Relaxed surfaces of Ru3Os2FeMg2Si8 (P-1)

Miller indices refer to the conventional cell with roughly a = 9.1 Å, b = 6.6 Å, c = 8.1 Å, alpha = 103.5°, beta = 106.8°, gamma = 99.7°. A slab's termination, or an adsorbate's site, needn't be the most stable one. Unless it was free, the lattice is the bulk crystal's, which may come from another functional.

A (010) slab (4 Fe, 8 Mg, 8 Os, 12 Ru and 32 Si atoms), relaxed in r2SCAN+rVV10:
64
Lattice="8.0532 0 0 -2.6323 8.7514 0 0 0 25.7385" pbc="T T F"
Si 5.236 2.638 7.242
Si 2.722 3.287 7.433
Mg -0.929 5.636 7.405
Si 1.483 7.615 7.398
Mg 0.384 1.391 7.481
Si 4.505 7.172 7.639
Os 5.92 0.455 7.757
Os 4.573 4.813 7.775
Ru 3.118 1.02 8.097
Ru 1.685 5.288 8.145
Si 0.475 3.762 9.36
Si -0.665 8.221 9.384
Si 4.855 1.531 9.684
Si 5.672 3.984 9.733
Si 3.39 5.771 9.696
Fe 3.278 3.341 9.752
Ru 5.835 6.548 9.834
Ru 1.884 7.747 9.765
Si 4.353 8.518 9.807
Si 1.672 1.774 10.008
Fe 7.209 2.125 9.968
Si 0.267 6.075 9.984
Ru 0.591 0.303 11.522
Ru -0.769 4.65 11.518
Os 4.316 5.073 11.749
Os 5.661 0.718 11.787
Si 4.087 2.604 11.789
Mg 1.766 4.088 11.848
Si 2.837 7.006 11.842
Mg 0.472 8.493 11.923
Si -0.655 2.298 12.283
Si -1.98 6.674 12.288
Si 1.451 1.555 13.455
Si 0.144 5.93 13.45
Mg 5.744 4.112 13.815
Si 4.762 1.249 13.95
Si 3.379 5.599 13.897
Mg 4.451 8.517 13.891
Os 3.188 3.135 13.951
Os 1.901 7.531 13.99
Ru 0.205 3.55 14.217
Ru -1.068 7.954 14.22
Si 7.176 2.079 15.731
Fe 1.64 1.728 15.771
Si 5.95 6.53 15.754
Si 1.863 4.087 15.932
Ru 0.382 6.057 15.904
Fe 5.57 0.512 15.987
Ru 4.332 4.858 15.974
Si 2.827 6.833 16.043
Si 0.544 8.621 16.006
Si 3.993 2.323 16.055
Si 0.321 0.091 16.379
Si -1.172 4.384 16.354
Ru 5.731 2.833 17.642
Ru 4.531 7.317 17.593
Os 2.929 3.398 17.981
Os 1.643 7.792 17.964
Si 1.712 5.432 18.1
Si 6.127 0.566 18.306
Mg 0.411 2.463 18.257
Si 4.733 4.99 18.341
Mg -0.908 6.969 18.334
Si 3.612 1.215 18.497

A (20-1) slab (6 Fe, 12 Mg, 12 Os, 18 Ru and 48 Si atoms), relaxed in r2SCAN+rVV10:
96
Lattice="6.6128 0 0 -1.3106 15.1665 0 0 0 26.4092" pbc="T T F"
Ru 5.927 3.278 7.411
Si 0.501 7.291 7.436
Ru 1.859 10.809 7.373
Si 3.106 14.95 7.416
Si 1.094 4.639 7.489
Si 3.701 12.058 7.548
Si 0.362 1.133 7.612
Si 2.934 8.58 7.55
Mg 3.163 2.577 7.722
Mg -0.806 10.112 7.686
Si 4.597 5.237 7.966
Si 0.705 12.839 7.956
Ru 5.048 13.827 8.206
Fe 2.394 6.23 8.287
Os 2.319 0.062 8.441
Os 4.956 7.598 8.422
Os 5.117 1.15 9.33
Os 1.12 8.707 9.319
Fe 0.996 2.389 9.54
Ru 3.648 10.021 9.469
Si 5.432 3.509 9.666
Si 1.401 11.094 9.665
Si 2.054 4.358 9.796
Si 4.73 12.033 9.844
Mg 0.136 6.268 9.908
Mg 2.782 13.898 9.923
Si 3.11 7.637 10.143
Si 0.506 0.128 10.203
Si 2.954 1.44 10.345
Ru 4.077 5.44 10.417
Si 5.606 8.966 10.356
Ru 0.145 13.063 10.438
Ru 0.075 4.312 11.599
Ru 2.758 11.932 11.621
Si 5.204 0.755 11.709
Si 1.223 8.414 11.696
Si 1.053 2.069 11.845
Si 3.745 9.743 11.898
Si 2.139 5.319 12.037
Si 4.777 13.017 12.064
Mg 4.057 3.479 12.159
Mg 0.07 11.111 12.181
Si 5.417 6.278 12.393
Si 1.401 13.863 12.403
Ru 3.206 7.336 12.6
Fe -0.748 14.924 12.587
Os 3.05 1.042 12.779
Os 5.707 8.668 12.788
Os 5.877 2.171 13.621
Os 1.922 9.797 13.63
Ru 1.766 3.502 13.809
Fe 4.409 11.082 13.822
Si 6.168 4.561 14.016
Si 2.26 12.143 14.006
Mg 0.915 7.36 14.25
Mg 3.591 14.894 14.229
Si -1.116 12.988 14.345
Si 2.833 5.52 14.372
Si 1.226 1.095 14.512
Si 3.919 8.77 14.564
Si 3.749 2.425 14.713
Si -0.233 10.084 14.7
Ru 4.896 6.527 14.81
Ru 0.903 14.073 14.788
Ru 0.895 5.399 15.993
Ru 3.516 12.942 15.971
Si 5.978 1.873 16.053
Si 2.018 9.398 16.065
Si 4.466 10.711 16.206
Si 1.862 3.201 16.266
Mg 4.836 4.571 16.501
Mg 0.879 12.107 16.486
Si 2.918 6.48 16.613
Si -1.069 13.973 16.565
Si -0.46 7.33 16.743
Si 2.261 14.912 16.744
Ru 1.323 0.818 16.94
Fe 3.975 8.449 16.869
Os 3.852 2.132 17.09
Os -0.145 9.689 17.079
Os 0.016 3.241 17.987
Os 2.653 10.777 17.968
Fe 2.578 4.609 18.122
Ru 5.225 12.178 18.203
Si 0.375 5.602 18.443
Si 2.956 13.166 18.453
Mg 5.777 0.727 18.723
Mg 1.808 8.262 18.687
Si 4.609 9.705 18.797
Si 2.038 2.258 18.859
Si 3.878 6.2 18.92
Si -0.04 13.947 18.861
Ru 3.112 0.03 19.036
Si 4.471 3.548 18.973
Ru 5.657 7.561 18.998
Si 0.555 11.055 18.993

A (10-1) slab (4 Fe, 8 Mg, 8 Os, 12 Ru and 32 Si atoms), relaxed in r2SCAN+rVV10:
64
Lattice="6.6128 0 0 -3.1882 9.708 0 0 0 28.1435" pbc="T T F"
Mg 3.184 3.105 7.323
Si 0.371 1.479 7.741
Si 4.439 0.069 8.057
Si 1.98 5.279 8.217
Ru 4.029 6.398 8.267
Si -1.251 4.5 8.504
Os 2.377 0.867 8.833
Fe 0.984 3.412 8.841
Os 5.087 2.221 9.107
Ru 3.219 9.259 9.212
Si 2.066 7.263 9.427
Si -1.154 8.19 9.392
Ru 0.069 6.092 9.696
Si 2.945 2.926 9.987
Si 0.494 1.689 10.393
Mg 4.112 0.316 10.745
Mg 3.98 5.703 10.67
Si 1.062 4.231 10.984
Si 5.203 3.008 11.396
Si 2.853 8.356 11.53
Ru -1.721 9.525 11.568
Si -0.442 7.412 11.72
Ru 1.76 6.373 12.07
Os 3.048 3.699 12.283
Os -0.751 5.096 12.485
Fe 0.544 2.458 12.652
Si 2.707 1.424 12.976
Si 6.091 0.516 13.057
Ru 0.89 9.047 13.136
Si 3.74 5.805 13.391
Si 1.218 4.542 13.771
Mg -1.807 8.563 14
Mg 4.901 3.184 14.143
Si 1.876 7.205 14.372
Si -0.646 5.942 14.752
Ru 2.204 2.7 15.008
Si 0.191 1.523 15.086
Si 3.575 0.615 15.168
Fe 2.55 9.289 15.491
Os 3.845 6.651 15.659
Os 0.046 8.048 15.861
Ru 1.334 5.374 16.074
Si 3.535 4.335 16.423
Ru 4.815 2.222 16.575
Si 0.241 3.391 16.614
Si -2.109 8.739 16.748
Si 2.032 7.516 17.159
Mg 2.17 1.723 17.399
Mg -0.886 6.044 17.473
Si 5.788 0.35 17.75
Si 0.149 8.821 18.156
Ru 3.025 5.655 18.448
Si 1.028 4.484 18.716
Si 4.248 3.557 18.751
Ru -0.125 2.488 18.932
Os -1.993 9.526 19.036
Os 3.905 1.172 19.31
Fe 2.11 8.335 19.302
Si -2.267 7.247 19.64
Ru -0.935 5.349 19.877
Si 1.114 6.468 19.926
Si 1.843 1.97 20.087
Si 5.911 0.56 20.402
Mg -0.09 8.643 20.821

A (01-1) slab (4 Fe, 8 Mg, 8 Os, 12 Ru and 32 Si atoms), relaxed in r2SCAN+rVV10:
64
Lattice="9.1515 0 0 -3.4342 8.4689 0 0 0 25.7079" pbc="T T F"
Mg 4.6 2.65 7.674
Mg 2.941 6.506 7.725
Si 6.927 3.804 7.918
Si 1.535 4.27 7.904
Si 5.08 8.006 7.94
Si 3.582 0.151 7.952
Os 7.104 1.47 8.565
Os 5.415 5.659 8.592
Ru -1.86 7.877 8.855
Fe -0.227 3.614 8.983
Ru 2.417 2.323 9.309
Ru 0.733 6.483 9.323
Si 0.196 1.348 9.387
Si -1.505 5.526 9.452
Si 2.341 8.307 9.722
Si 4.075 4.099 9.804
Si 3.347 0.27 10.407
Si 1.629 4.46 10.369
Si 7.248 2.995 10.521
Si 5.557 7.139 10.541
Ru 5.064 2.002 10.735
Ru 3.371 6.192 10.773
Ru 7.576 0.594 11.238
Fe 5.884 4.826 11.237
Os 0.322 2.843 11.531
Os -1.391 7.069 11.511
Mg 2.898 2.454 12.109
Mg 1.168 6.654 12.08
Si 0.642 0.466 12.182
Si -1.13 4.68 12.196
Si 5.595 1.067 12.792
Si 3.826 5.233 12.84
Si 5.312 3.415 12.868
Si 3.544 7.582 12.916
Si 1.118 3.968 13.512
Si -0.655 8.182 13.526
Mg 7.971 1.995 13.628
Mg 6.241 6.194 13.599
Os 1.379 1.58 14.197
Os -0.334 5.806 14.176
Fe 3.255 3.823 14.471
Ru 1.563 8.055 14.47
Ru 5.768 2.456 14.935
Ru 4.075 6.647 14.973
Si 3.582 1.51 15.167
Si 1.89 5.653 15.187
Si -1.642 4.188 15.339
Si -3.359 8.379 15.301
Si 5.064 4.55 15.904
Si 6.798 0.342 15.986
Si 1.492 3.123 16.256
Si -0.209 7.301 16.321
Ru -0.745 2.166 16.385
Ru -2.43 6.326 16.399
Fe 0.214 5.034 16.725
Ru 1.847 0.771 16.853
Os 3.724 2.99 17.116
Os 2.035 7.178 17.143
Si 8.991 0.029 17.756
Si 4.059 0.642 17.768
Si -1.548 4.379 17.804
Si 2.212 4.844 17.79
Mg 6.198 2.142 17.983
Mg 4.538 5.999 18.034

A (10-1) slab (4 Fe, 8 Mg, 8 Os, 12 Ru and 32 Si atoms), relaxed in r2SCAN+rVV10:
64
Lattice="6.6128 0 0 -3.1882 9.708 0 0 0 28.1613" pbc="T T F"
Mg 4.012 6.007 7.308
Si 1.083 4.22 7.762
Si 5.282 2.971 8.136
Si 2.854 8.327 8.179
Ru -1.749 9.443 8.282
Si -0.5 7.499 8.524
Ru 1.761 6.385 8.729
Os 3.146 3.771 8.843
Os -0.749 5.155 9.087
Si 6.019 0.652 9.291
Fe 0.58 2.504 9.311
Si 2.786 1.445 9.472
Ru 0.921 9.091 9.703
Si 3.736 5.838 9.994
Si 1.247 4.542 10.368
Mg -1.895 8.728 10.683
Mg 4.911 3.276 10.782
Si 1.889 7.307 10.987
Si -0.641 6.022 11.34
Si 0.165 1.489 11.541
Ru 2.22 2.708 11.572
Si 3.598 0.632 11.74
Fe 2.536 9.294 12.155
Os 3.83 6.672 12.255
Os 0.034 8.073 12.483
Ru 1.317 5.397 12.662
Si 3.531 4.361 12.979
Ru 4.825 2.23 13.138
Si 0.269 3.344 13.093
Si -2.106 8.789 13.364
Si 2.034 7.575 13.79
Mg 2.183 1.744 14.019
Mg -0.966 6.169 14.142
Si 5.795 0.338 14.371
Si 0.134 8.831 14.797
Ru 3.004 5.682 15.023
Si 0.948 4.568 15.069
Si 4.298 3.551 15.182
Ru -0.101 2.516 15.5
Os -2.006 9.547 15.678
Os 4 1.241 15.906
Fe 2.105 8.327 16.006
Si -2.381 7.28 16.421
Ru -1.004 5.204 16.589
Si 1.052 6.424 16.62
Si 1.857 1.891 16.821
Si 5.94 0.605 17.174
Mg 2.918 4.637 17.38
Mg -0.077 8.893 17.478
Si -0.03 3.371 17.793
Si 4.093 2.075 18.168
Ru 3.72 8.529 18.458
Si -1.569 6.467 18.69
Fe 0.636 5.408 18.85
Si 1.81 7.261 18.87
Os 1.965 2.758 19.075
Os 4.684 4.141 19.319
Ru 6.069 1.528 19.432
Si 1.716 0.414 19.637
Ru -0.223 8.177 19.88
Si 2.548 4.941 20.025
Si 1.787 9.293 19.982
Si 0.133 3.692 20.399
Mg 3.817 1.905 20.854

A (100) slab (4 Fe, 8 Mg, 8 Os, 12 Ru and 32 Si atoms), relaxed in r2SCAN+rVV10:
64
Lattice="6.6128 0 0 -1.8776 7.8312 0 0 0 31.7597" pbc="T T F"
Si 1.324 1.931 7.454
Si 5.476 3.788 7.777
Ru 3.417 2.764 8.072
Si 3.927 0.437 8.329
Si 2.806 5.138 8.806
Os 0.872 3.769 8.935
Mg -0.205 6.205 8.978
Ru 1.786 0.887 9.483
Mg 5.778 1.808 9.518
Ru 3.788 7.065 9.749
Os 4.702 4.229 10.226
Si 2.723 2.872 10.437
Si 1.746 7.675 10.664
Fe 2.214 5.159 11.124
Si 0.229 3.953 11.263
Si 0.525 0.419 11.459
Si 4.377 5.956 11.845
Si 4.607 2.62 12.04
Fe 2.643 1.252 12.221
Si 1.075 6.465 12.541
Si 2.143 3.564 12.868
Os 0.144 2.207 13.067
Mg 4.891 0.307 13.452
Ru -0.9 7.144 13.584
Ru 3.11 5.567 13.92
Mg -0.857 4.559 13.973
Os 3.936 2.665 14.42
Si 1.973 1.287 14.555
Si 1.094 6.181 14.905
Ru 1.426 3.66 15.313
Si 6.056 2.236 15.463
Si 4.367 6.774 15.675
Si 3.651 4.409 16.084
Si 3.839 1.115 16.297
Ru -0.022 7.522 16.446
Si 0.311 5.002 16.855
Si 1.31 2.065 17.205
Os 5.959 0.687 17.34
Ru 4.907 5.616 17.839
Mg 2.261 6.623 17.787
Ru 2.305 4.038 18.176
Mg 5.004 3.044 18.307
Os 3.138 1.144 18.693
Si -0.738 7.619 18.892
Si 0.33 4.718 19.219
Fe 0.639 2.099 19.539
Si 5.288 0.732 19.72
Si 3.641 5.226 19.914
Si 2.757 2.932 20.3
Si 1.176 7.23 20.497
Fe -0.81 6.023 20.636
Si -0.341 3.508 21.096
Si 0.559 0.479 21.323
Os 3.315 6.954 21.534
Ru 4.23 4.117 22.01
Mg 4.117 1.543 22.242
Ru 1.496 2.465 22.277
Mg 1.609 4.977 22.781
Os 0.532 7.413 22.825
Si -1.401 6.045 22.954
Si -0.645 2.914 23.431
Ru -0.135 0.587 23.688
Si 2.542 7.395 23.983
Si 1.958 1.421 24.306

A (010) slab (6 Fe, 12 Mg, 12 Os, 18 Ru and 48 Si atoms), relaxed in r2SCAN+rVV10 with the first 40 atoms held:
96
Lattice="8.0532 0 0 -2.6323 8.7514 0 0 0 31.9584" pbc="T T F"
Mg 1.795 4.115 11.915
Mg 0.488 8.526 11.945
Si -0.646 2.286 12.254
Si -1.98 6.662 12.309
Si 0.143 5.943 13.43
Si 1.441 1.567 13.484
Mg 5.729 4.079 13.793
Mg 4.422 8.49 13.823
Si 3.398 5.604 13.936
Si 4.77 1.249 13.962
Os 3.204 3.122 13.978
Os 1.908 7.529 13.971
Ru 0.198 3.549 14.245
Ru -1.108 7.985 14.224
Si 7.123 2.113 15.698
Si 5.885 6.559 15.732
Si 0.615 8.631 15.841
Fe 1.7 1.711 15.878
Si 1.889 4.15 15.861
Ru 0.353 6.096 15.871
Fe 5.607 0.51 16.08
Si 4.06 2.341 16.118
Ru 4.322 4.876 16.087
Si 2.786 6.822 16.097
Si -1.21 4.413 16.227
Si 0.184 0.107 16.26
Ru 5.783 2.987 17.735
Ru 4.477 7.423 17.713
Si 2.537 0.972 17.996
Os 2.766 3.443 17.988
Si 1.277 5.368 18.022
Os 1.471 7.85 17.98
Mg 0.253 2.482 18.135
Mg -1.054 6.893 18.165
Si 5.866 0.653 18.474
Si 4.532 5.029 18.529
Si 6.654 4.31 19.65
Si 5.32 8.686 19.704
Mg 4.187 2.446 20.013
Mg 2.88 6.857 20.043
Si 5.256 2.641 7.249
Si 2.729 3.287 7.44
Mg -0.919 5.618 7.42
Si 1.486 7.614 7.404
Mg 0.394 1.397 7.492
Si 4.514 7.172 7.646
Os 5.93 0.454 7.759
Os 4.58 4.813 7.779
Ru 3.126 1.021 8.105
Ru 1.696 5.291 8.153
Si 0.512 3.762 9.392
Si -0.657 8.222 9.4
Si 4.861 1.535 9.682
Si 5.677 3.99 9.741
Si 3.404 5.772 9.701
Fe 3.273 3.351 9.763
Ru 1.891 7.75 9.766
Si 4.361 8.519 9.813
Ru 5.845 6.544 9.851
Si 1.688 1.773 10.025
Fe 7.207 2.131 9.961
Si 0.276 6.077 9.989
Ru 0.598 0.305 11.521
Ru -0.752 4.647 11.533
Os 5.658 0.722 11.791
Si 4.087 2.605 11.787
Os 4.323 5.072 11.772
Si 2.841 7 11.825
Si 1.834 3.972 20.134
Os 1.649 1.499 20.167
Os 0.352 5.9 20.187
Si 0.587 8.367 20.172
Ru 6.709 1.916 20.438
Ru 5.426 6.325 20.425
Si 5.619 0.448 21.933
Fe 0.1 0.09 21.998
Si 4.399 4.895 21.969
Si 0.313 2.453 22.145
Ru -1.171 4.428 22.108
Ru 2.784 3.222 22.192
Si -1.003 6.982 22.218
Fe 1.402 7.621 22.195
Si 2.446 0.685 22.276
Si 1.271 5.2 22.258
Si 5.332 2.75 22.559
Si 4.162 7.21 22.566
Ru 2.978 5.681 23.805
Ru 4.181 1.2 23.853
Os 1.377 1.766 24.2
Os 0.094 6.159 24.179
Si 0.161 3.8 24.313
Mg 6.913 0.823 24.467
Mg 5.594 5.354 24.539
Si 1.946 7.685 24.519
Si 3.188 3.358 24.555
Si -0.581 8.331 24.71
